Relaxed surfaces of Na2Si6O13 (P21)

Miller indices refer to the conventional cell with roughly a = 18.0 Å, b = 6.8 Å, c = 5.0 Å, beta = 97.8°. A slab's termination, or an adsorbate's site, needn't be the most stable one. Unless it was free, the lattice is the bulk crystal's, which may come from another functional.

A (100) slab (4 Na, 26 O and 12 Si atoms), relaxed in r2SCAN:
42
Lattice="4.9602 0 0 0 6.6993 0 0 0 30.8497" pbc="T T F"
Na 3.577 3.473 7.636
Na 1.089 1.555 7.729
O 1.294 3.729 7.811
O 3.779 1.299 7.865
O 4.393 5.438 8.51
O 1.913 6.269 8.49
Si 3.456 0.062 8.785
Si 0.983 4.944 8.765
O 3.574 0.375 10.384
O 1.148 4.608 10.353
O 0.492 2.11 11.002
O 2.974 2.872 11.12
Si 1.452 3.375 11.338
Si 3.955 1.6 11.351
O 3.882 1.106 12.878
O 1.221 3.846 12.857
O 2.007 6.21 13.807
Si 3.505 0.061 14.041
Si 1.042 4.934 14.03
O 4.485 5.478 14.041
O 3.58 0.85 15.435
O 1.38 4.199 15.414
Si 3.918 1.584 16.82
O 0.475 2.128 16.809
Si 1.455 3.41 16.809
O 2.954 2.86 17.043
O 3.74 0.497 17.993
O 1.078 4.456 17.971
Si 3.508 0.025 19.512
Si 1.006 4.95 19.499
O 1.986 6.221 19.729
O 4.468 5.459 19.848
O 3.812 1.258 20.496
O 1.386 3.724 20.466
Si 3.977 1.594 22.085
Si 1.504 3.411 22.064
O 0.568 2.089 22.34
O 3.047 2.919 22.36
O 3.666 0.379 23.039
O 1.182 4.649 22.985
Na 3.871 4.905 23.121
Na 1.383 0.123 23.214

A (011) slab (12 Na, 78 O and 36 Si atoms), relaxed in r2SCAN with the first 42 atoms held:
126
Lattice="8.3357 0 0 1.4332 17.9461 0 0 0 27.3683" pbc="T T F"
O 1.412 1.164 12.032
O 6.814 4.086 11.997
O 6.145 10.799 12.228
Na 7.632 7.832 12.268
Si 7.774 11.016 12.301
O 1.31 6.666 12.685
O 3.713 9.945 12.659
O 8.008 12.542 12.807
O 6.121 16.295 12.938
Si 7.735 16.266 12.916
Si 3.27 13.554 12.97
Na 4.576 7.752 13.095
O 8.507 9.886 13.133
Si 4.83 10.921 13.213
O 3.824 15.043 13.212
O 4.419 12.489 13.323
Si 6.277 3.744 13.483
O 4.689 4.065 13.519
Si 1.865 1.028 13.575
O 8.343 17.583 13.602
O 8.312 14.99 13.704
O 6.515 2.192 13.824
Si 4.791 16.164 13.84
O 3.991 17.553 13.848
O 1.979 13.273 13.901
Si 8.705 13.45 13.932
O 2.914 2.174 13.985
O 2.225 4.702 14.151
Si 1.833 6.277 14.195
O 6.483 7.301 14.271
Na 2.089 9.452 14.313
Si 3.404 3.643 14.406
Si 7.279 0.933 14.47
O 0.54 1.166 14.485
O 7.058 4.655 14.55
O 2.955 7.26 14.729
O 5.355 10.487 14.71
Si 7.236 6.176 15.093
Na 7.376 9.354 15.128
O 0.52 6.439 15.176
O 5.248 15.767 15.336
O 8.192 12.967 15.388
Na 3.041 5.956 7.608
O 3.081 15.987 7.815
O 1.462 4.571 7.997
O 8.86 11.47 8.256
O 4.493 7.105 8.751
O 6.705 9.918 8.806
Si 1.951 11.731 8.899
O 2.278 13.291 8.929
O 9.061 16.999 8.937
Si 2.385 16.682 8.994
Na 7.355 7.699 9.179
Si 7.568 11.113 9.24
O 6.736 12.609 9.208
O 7.026 15.3 9.228
Si 0.857 4.238 9.383
Na 4.7 9.292 9.416
O 2.931 10.657 9.35
Si 6.142 14.019 9.382
O 7.546 4.511 9.477
O 1.582 0.121 9.589
O 4.655 14.207 9.751
Si 7.824 16.617 9.83
O 6.714 17.85 9.828
O 0.963 2.647 9.868
Si 4.88 1.396 10.105
O 5.987 2.476 10.118
Si 3.026 14.203 10.054
O 4.994 4.902 10.189
Si 4.74 6.576 10.227
O 0.964 7.676 10.342
O 2.436 15.652 10.321
O 3.41 1.742 10.445
Si 6.351 4.117 10.448
Si 1.753 1.428 10.466
O 1.51 5.019 10.656
O 8.301 11.091 10.711
O 5.934 7.298 10.989
Si 1.773 6.554 11.109
O 3.393 6.785 11.182
Na 2.009 9.54 11.23
O 2.842 13.369 11.42
O 8.148 16.26 11.357
O 6.826 0.677 15.996
O 3.818 3.717 15.967
Na 4.69 7.641 16.156
O 3.297 10.334 16.235
Si 4.912 10.6 16.291
O 9.105 9.782 16.398
O 6.688 6.054 16.668
O 5.148 12.142 16.733
Si 8.649 12.966 16.941
Si 4.918 15.629 16.921
O 3.262 15.307 16.972
O 4.262 1.492 17.147
O 5.748 9.496 17.056
Si 1.943 10.522 17.183
O 1.672 12.19 17.215
Si 3.615 2.921 17.347
O 9.006 14.61 17.253
Si 1.795 15.672 17.301
Si 7.166 0.42 17.54
O 1.982 2.869 17.625
O 5.712 14.469 17.626
O 1.409 17.167 17.588
Na 1.887 7.782 17.687
O 5.082 17.008 17.677
O 7.458 12.574 17.918
Si 0.485 3.066 17.958
O 3.726 6.5 17.979
Si 5.815 12.857 18.04
O 7.931 1.786 18.072
O 8.218 4.472 18.137
Si 7.413 5.988 18.139
Na 7.691 9.411 18.25
Si 4.283 0.381 18.41
O 5.942 0.045 18.452
O 4.292 3.863 18.49
Si 4.669 5.414 18.478
O 8.304 7.16 18.581
O 2.166 9.963 18.647
O 6.108 5.639 19.11
O 5.222 12.455 19.413
O 3.58 0.97 19.638
Na 3.691 11.009 19.796

A (010) slab (8 Na, 52 O and 24 Si atoms), relaxed in r2SCAN with the first 42 atoms held:
84
Lattice="4.9602 0 0 2.4085 17.8414 0 0 0 29.9113" pbc="T T F"
Si 3.973 4.072 11.949
Na 1.114 8.015 11.852
Si 6.405 11.178 11.923
Si 6.336 16.458 11.925
O 5.483 4.394 12.43
O 3.004 10.951 12.404
O 2.899 16.491 12.452
O 3.005 4.251 13.236
O 5.378 16.225 13.203
O 5.484 10.908 13.257
Si 1.469 4.072 13.705
Si 3.934 11.174 13.742
Si 3.875 16.46 13.738
Na 3.601 8.005 13.813
O 1.27 7.693 14.109
O 3.802 12.746 14.132
O 1.203 2.566 14.198
O 1.394 0.001 14.548
O 3.478 15.276 14.75
O 1.16 5.093 14.906
O 3.607 10.14 14.896
Na 6.255 9.827 15.202
Si 1.032 1.384 15.275
Si 0.963 6.663 15.272
Si 3.396 13.77 15.299
O 4.47 1.35 15.802
O 4.364 6.891 15.753
O 1.886 13.447 15.779
O 1.991 1.617 16.553
O 1.884 6.934 16.607
O 4.364 13.59 16.586
Si 3.494 1.382 17.088
Si 3.435 6.667 17.092
Si 5.9 13.77 17.055
Na 3.768 9.836 17.163
O 3.567 5.096 17.481
O 6.099 10.148 17.459
O 6.165 15.276 17.547
O 3.566 -0.001 17.897
O 3.89 2.565 18.099
O 3.761 7.701 18.246
O 6.209 12.749 18.256
O 1.347 8.458 7.69
Si 5.901 7.485 8.773
O 4.421 6.978 9.109
Na 3.979 10.84 9.796
O 1.906 6.836 9.888
O 4.356 13.239 9.867
O 1.619 1.595 10.12
Si 3.47 6.637 10.41
O 3.591 5.035 10.723
O 6.023 10.276 10.704
Si 5.511 13.757 10.717
Si 2.945 1.406 10.824
O 6.038 15.258 10.863
O 6.001 17.834 11.181
O 3.869 2.519 11.482
O 3.757 7.563 11.644
O 6.356 12.826 11.678
Na 1.092 8.021 18.549
Si 4.026 4.089 18.633
Si 6.42 11.165 18.623
Si 6.278 16.455 18.627
O 5.541 4.421 19.1
O 3.021 10.95 19.089
O 2.832 16.472 19.188
O 3.084 4.243 19.949
O 5.306 16.247 19.915
O 5.512 10.897 19.968
O 1.414 2.257 20.281
Si 1.524 3.939 20.351
Si 3.961 11.214 20.412
O 3.902 12.895 20.541
Si 3.803 16.426 20.467
Si 0.606 1.399 21.338
O 3.618 17.764 21.354
Si 2.962 13.696 21.531
O 3.372 15.236 21.476
O 1.198 4.442 21.79
O 3.593 10.539 21.765
O 4.344 1.835 22.14
Na 3.912 4.111 22.249
Na 6.349 10.888 22.293
O 1.798 13.156 22.353

A (101) slab (12 Na, 78 O and 36 Si atoms), relaxed in r2SCAN with the first 46 atoms held:
126
Lattice="6.6993 0 0 0 19.3032 0 0 0 28.3078" pbc="T T F"
O 0.516 2.831 11.729
Si 3.373 14.979 11.665
O 3.866 16.472 11.995
Si 0.023 4.324 12.058
Na 3.481 10.529 12.134
Si 4.943 17.63 12.288
O 1.215 10.749 12.398
Si 0.061 11.83 12.491
O 1.224 5.15 12.734
O 2.12 1.061 12.83
O 2.925 7.128 12.767
O 2.904 14.227 13.016
O 5.447 4.261 13.056
O 6.22 17.049 13.085
O 4.215 18.77 13.15
O 0.45 13.232 13.213
O 5.421 11.268 13.265
Si 1.59 6.526 13.515
O 0.428 7.595 13.625
Si 3.406 0.717 13.744
O 4.418 1.962 13.83
Na 4.869 7.833 13.891
Si 1.617 14.023 13.979
Si 4.967 3.386 14.329
Na 1.52 9.577 14.416
O 1.068 15.447 14.478
Si 0.056 16.692 14.564
O 3.777 9.814 14.683
Si 4.94 10.883 14.793
O 2.072 6.141 15.043
O 3.8 4.178 15.095
O 2.871 0.361 15.223
O 0.866 17.943 15.158
O 6.254 3.183 15.292
O 2.098 13.148 15.252
O 6.274 10.282 15.541
O 5.47 16.349 15.477
O 4.574 12.26 15.574
Si 3.41 5.58 15.816
O 4.564 6.661 15.91
Si 1.593 19.083 16.02
Na 0.132 6.88 16.174
Si 3.373 13.086 16.249
O 0.516 0.937 16.313
Si 0.023 2.431 16.643
O 3.866 14.579 16.579
O 4.373 0.062 6.456
Na 3.623 12.901 7.36
Si 3.921 0.506 7.837
O 3.009 1.904 8
O 2.748 9.117 8.244
O 5.877 5.531 8.345
O 1.776 16.04 8.354
Si 1.696 17.593 8.534
O 1.944 13.35 8.599
O 2.887 18.585 8.556
O 1.517 6.661 8.733
O 0.238 18.142 8.743
O 5.143 12.399 8.765
O 1.511 3.988 8.884
Na 4.778 9.699 8.904
Na 0.82 11.313 8.897
O 5.077 0.712 9.044
Si 0.679 5.362 8.962
Si 1.615 8.378 9.035
Si 2.818 2.991 9.145
O 0.179 9.044 9.13
Si 1.414 14.644 9.297
O 4.114 3.939 9.353
Si 4.906 5.277 9.635
O 6.515 14.587 9.58
Si 6.147 19.115 9.808
Si 5.557 13.308 9.989
O 4.028 6.344 10.391
O 0.647 0.551 10.609
O 2.699 2.22 10.559
O 6.372 5.055 10.575
O 2.088 8.162 10.635
O 2.079 15.139 10.709
O 4.427 14.023 10.934
O 5.406 18.17 10.86
O 6.339 12.254 10.981
Si 3.455 7.633 11.293
Si 1.51 1.615 11.447
O 4.59 8.698 11.49
Na 0.112 8.886 11.54
Na 3.462 8.524 16.769
O 1.241 8.712 16.816
Si 4.859 15.795 16.86
Si 0.106 9.776 17.014
O 2.989 5.155 17.327
O 1.077 3.387 17.374
O 2.055 18.542 17.449
O 5.428 2.271 17.599
O 5.44 9.245 17.674
O 3.021 12.356 17.733
O 3.995 16.859 17.698
O 6.048 15.192 17.75
O 0.68 11.065 17.915
Si 2.207 4.102 18.319
Si 2.796 17.597 18.5
O 3.165 2.822 18.728
Si 1.555 12.133 18.672
Si 4.763 2.764 19.011
O 0.761 13.47 18.954
O 3.531 8.362 19.179
Si 6.166 14.419 19.163
Si 4.966 9.032 19.274
Si 4.027 12.049 19.344
O 1.726 16.696 19.263
Na 4.172 6.097 19.415
Na 1.429 7.708 19.408
O 4.859 13.423 19.423
O 1.793 5.01 19.543
O 4.863 10.75 19.571
O 3.586 18.569 19.566
O 5.293 4.057 19.711
O 6.235 18.126 19.75
Si 5.045 19.118 19.773
O 5.126 1.367 19.953
O 2.525 11.881 19.963
O 6.1 8.298 20.068
O 6.359 15.505 20.309
Si 0.57 16.903 20.47
Na 0.277 4.492 20.948
O 1.023 17.35 21.851

A (021) slab (16 Na, 104 O and 48 Si atoms), relaxed in r2SCAN with the first 69 atoms held:
168
Lattice="11.9705 0 0 1.996 17.8922 0 0 0 25.9029" pbc="T T F"
O 5.757 5.26 10.989
Si 5.858 1.533 11.085
O 1.774 11.126 11.101
O 11.383 15.46 11.145
Si 8.912 1.521 11.209
O 9.352 13.763 11.229
O 2.241 4.394 11.284
Si 5.799 6.795 11.519
Na 11.87 8.153 11.479
Na 6.034 9.967 11.514
O 11.816 12.898 11.516
O 7.367 1.726 11.624
Si 8.866 6.789 11.644
Si 12.184 11.317 11.591
O 13.685 16.643 11.617
O 9.425 0.095 11.734
Na 3.058 8.126 11.711
Si 3.294 11.305 11.705
O 9.193 5.204 11.774
Na 9.182 9.959 11.756
O 9.807 2.655 11.913
O 6.847 13.566 11.935
O 11.703 4.482 12.013
Si 12.128 16.579 12.029
O 7.309 7.02 12.128
Si 3.242 16.573 12.133
O 3.402 12.842 12.219
O 4.891 1.403 12.368
Si 10.182 4.127 12.435
Si 1.23 4.121 12.515
O 9.782 7.762 12.494
O 4.776 6.926 12.804
O 3.669 10.187 12.763
O 1.64 0.006 12.946
O 1.286 2.577 12.957
O 3.48 15.313 13.101
O 1.292 7.698 13.233
O 12.167 10.925 13.187
O 7.168 10.141 13.491
Si 3.719 13.773 13.487
Si 6.777 13.769 13.541
O 12.049 16.226 13.602
O 1.646 5.051 13.757
Si 1.747 1.324 13.853
O 9.634 10.917 13.869
O 7.273 15.251 13.913
Si 4.802 1.312 13.977
O 5.242 13.554 13.997
O 10.101 4.185 14.052
Na 7.759 7.944 14.247
Si 1.688 6.586 14.288
Na 1.923 9.758 14.283
O 7.705 12.689 14.284
O 3.257 1.517 14.392
Si 4.755 6.58 14.412
Si 8.073 11.108 14.359
O 9.574 16.434 14.385
O 5.082 4.995 14.542
Na 10.917 7.917 14.479
Na 5.071 9.749 14.524
Si 11.154 11.096 14.473
O 7.31 17.778 14.502
O 5.696 2.446 14.681
O 2.737 13.357 14.703
O 7.592 4.273 14.781
Si 8.017 16.37 14.797
O 3.198 6.811 14.897
Si 11.102 16.364 14.901
O 11.262 12.632 14.987
O 8.569 11.074 7.752
O 12.217 11.647 7.869
O 11.585 2.207 8.015
O 11.182 6.513 8.117
O 8.408 16.659 8.059
O 3.508 10.089 8.214
O 13.504 14.038 8.253
O 5.97 11.144 8.38
O 3.907 12.8 8.431
Si 12.202 13.076 8.381
Si 3.119 14.116 8.393
O 6.521 4.798 8.523
O 3.662 15.564 8.453
Na 3.784 7.838 8.628
Na 10.381 10.346 8.567
O 1.455 5.208 8.836
Na 1.432 9.987 8.835
Si 4.444 11.176 8.816
O 1.366 0.252 8.943
Si 7.542 11.302 8.92
O 5.834 17.005 8.861
Na 7.261 8.182 9.033
Si 0.85 1.794 9.06
O 2.168 2.721 9.129
Si 12.576 6.562 9.087
O 11.063 13.795 9.181
Si 10.611 2.678 9.293
O 10.193 4.263 9.27
O 3.939 4.693 9.255
O 1.506 7.838 9.312
Si 7.448 16.788 9.282
Si 4.325 16.889 9.284
Si 10.329 5.886 9.407
O 7.553 12.856 9.516
O 9.294 1.775 9.626
Si 5.521 4.356 9.64
Si 2.466 4.237 9.656
O 9.06 6.824 9.943
O 7.743 10.208 10.099
O 5.457 2.799 10.181
O 7.467 15.437 10.24
O 5.743 0.149 10.29
O 11.849 2.194 10.33
O 11.585 6.3 10.401
O 5.346 7.904 10.471
O 4.342 11.236 10.458
O 11.285 10.356 10.715
Si 7.798 13.931 10.661
Si 10.863 13.997 10.822
O 4.175 16.438 10.828
O 0.778 1.168 15.138
Si 6.098 3.916 15.161
Si 9.137 3.971 15.339
O 5.626 7.571 15.305
O 12.608 6.635 15.538
O 11.593 10.03 15.57
O 5.331 11.65 15.6
O 11.521 17.736 15.609
O 9.304 2.452 15.819
O 9.133 7.632 15.877
O 11.28 15.091 15.876
O 7.852 10.966 16.061
Si 2.48 13.575 16.292
Si 11.356 13.525 16.359
O 7.837 15.92 16.352
O 9.529 5.025 16.469
O 3.423 10.036 16.594
Si 6.605 11.899 16.622
O 2.883 15.162 16.614
Si 0.586 1.071 16.719
Si 9.456 1.068 16.701
O 5.868 3.862 16.806
O 12.972 13.329 16.776
Si 4.319 11.299 16.882
O 6.918 13.456 16.903
Na 3.643 7.822 16.985
Si 3.987 16.186 17.024
Si 9.426 6.58 17.07
Na 7.082 8.036 17.063
O 11.079 1.073 17.226
Si 12.511 6.679 17.18
Na 9.928 10.814 17.241
O 3.471 12.658 17.194
O 3.497 17.663 17.228
Na 1.188 9.819 17.323
O 5.438 15.702 17.3
O 1.394 2.364 17.379
Si 7.032 15.017 17.418
Si 1.869 3.836 17.503
O 10.406 12.956 17.454
Si 4.744 3.055 17.579
O 3.43 4.085 17.561
O 0.925 5.042 17.583
O 10.991 6.855 17.612
O 1.6 7.661 17.782
O 8.427 0.922 17.852
O 5.701 11.232 17.863
O 4.565 1.698 18.208
O 8.354 6.739 18.216

A (111) slab (12 Na, 78 O and 36 Si atoms), relaxed in r2SCAN with the first 52 atoms held:
126
Lattice="8.3357 0 0 -3.951 18.7986 0 0 0 28.1327" pbc="T T F"
Si 6.356 3.939 11.814
O 5.176 5.027 11.787
O 3.123 10.309 11.886
O 2.624 12.975 12.126
O 1.674 4.898 12.168
Si 4.785 6.558 12.163
Si -0.554 11.305 12.182
O 1.099 7.543 12.453
Si -2.114 13.93 12.499
O -0.965 12.814 12.62
O 1.412 0.76 12.754
O 5.906 7.406 12.892
Na 5.04 9.637 12.947
Si 1.851 6.27 13.02
O -1.56 15.334 13.05
O 0.737 16.616 13.046
Si 2.351 16.592 13.019
O 3.472 6.509 13.156
O 6.814 3.623 13.336
O 4.931 13.459 13.35
Si 3.32 13.625 13.418
O 2.928 15.179 13.519
O -0.03 10.565 13.553
Na 1.992 9.369 13.724
Si -0.593 16.297 13.9
O 2.959 17.735 13.966
Si 1.865 0.302 14.234
O -1.393 17.654 14.201
Na -0.703 7.229 14.39
O 1.31 6.001 14.552
O 6.515 1.387 14.722
Si 6.277 2.976 14.716
O 2.808 12.846 14.739
O 4.689 3.282 14.819
O 2.914 1.335 14.876
O 6.145 10.138 14.977
Si 7.279 0.02 15.088
Si -0.562 10.334 15.094
O 0.54 0.245 15.152
Na 4.576 6.976 15.182
O 3.713 9.212 15.219
O -0.136 15.594 15.279
Si 3.404 2.683 15.598
O 2.225 3.771 15.571
O 0.171 9.053 15.669
Si 1.833 5.302 15.947
O -0.328 11.719 15.91
O 7.058 3.642 15.951
Si 4.83 10.049 15.966
O 6.483 6.287 16.237
Si 3.27 12.674 16.283
O 4.419 11.558 16.404
O 3.099 12.327 7.368
O -2.396 17.895 7.79
O 0.498 11.546 8.062
Si 1.754 12.376 8.286
O 1.48 14.035 8.504
Si 4.22 12.241 8.563
O 4.858 13.748 8.639
O 5.117 11.008 8.765
Si 0.475 15.125 8.949
O -1.044 14.831 8.967
O 3.407 17.797 9.012
Si -3.23 17.741 9.059
Na -1.112 10.815 9.227
Na 3.186 6.061 9.437
O 1.496 4.795 9.496
Si -2.615 14.757 9.548
O 1.094 16.466 9.461
O 2.785 12.077 9.698
O -3.132 16.226 9.774
Si 2.284 17.46 10.058
Na 4.475 9.38 10.231
O 1.041 -0.001 10.311
O 5.387 0.026 10.383
Si 4.758 1.362 10.844
Si 0.918 4.274 10.834
O 4.411 7.252 10.76
O 3.233 1.404 11.015
O 0.946 2.613 10.983
O -0.734 4.468 10.987
O -2.526 14.026 10.963
Si 1.571 1.192 11.208
O 5.72 2.527 11.173
O 0.754 11.457 11.18
Si 2.368 11.571 11.329
O -1.64 10.424 11.434
Na -0.798 8.119 11.528
O 2.764 16.864 11.473
Na 2.081 8.525 16.604
O 2.885 18.327 16.572
O 2.919 6.196 16.679
Si 7.252 5.034 16.785
O 3.871 14.128 16.833
Si -0.296 15.345 16.865
O 0.526 5.183 16.961
O -1.957 15.164 17.039
O 3.818 2.415 17.108
O 2.034 12.183 17.145
O 5.203 9.313 17.348
Si 0.381 12.286 17.295
O 0.291 13.952 17.27
Si 4.866 15.232 17.258
O 0.228 16.635 17.63
O 4.3 16.544 17.845
Na 5.097 7.192 17.871
Si 3.35 17.862 18.041
O 6.792 4.512 18.403
O 4.382 0.32 18.478
O 0.073 0.166 18.604
Si 3.851 1.792 18.571
O -0.174 11.652 18.593
Na -1.896 10.449 18.705
Na 2.325 5.816 18.893
Si 0.522 17.536 19.012
Si 0.731 1.482 19.121
O 2.257 1.744 19.095
O 2.22 17.496 19.067
O 4.44 5.582 19.328
O 4.684 2.851 19.45
Si 5.338 4.35 19.53
O -0.24 2.577 19.618
Si -0.529 4.233 19.83
O 0.716 5.076 20.065
O -0.327 17.201 20.234
O 6.45 4.265 20.732
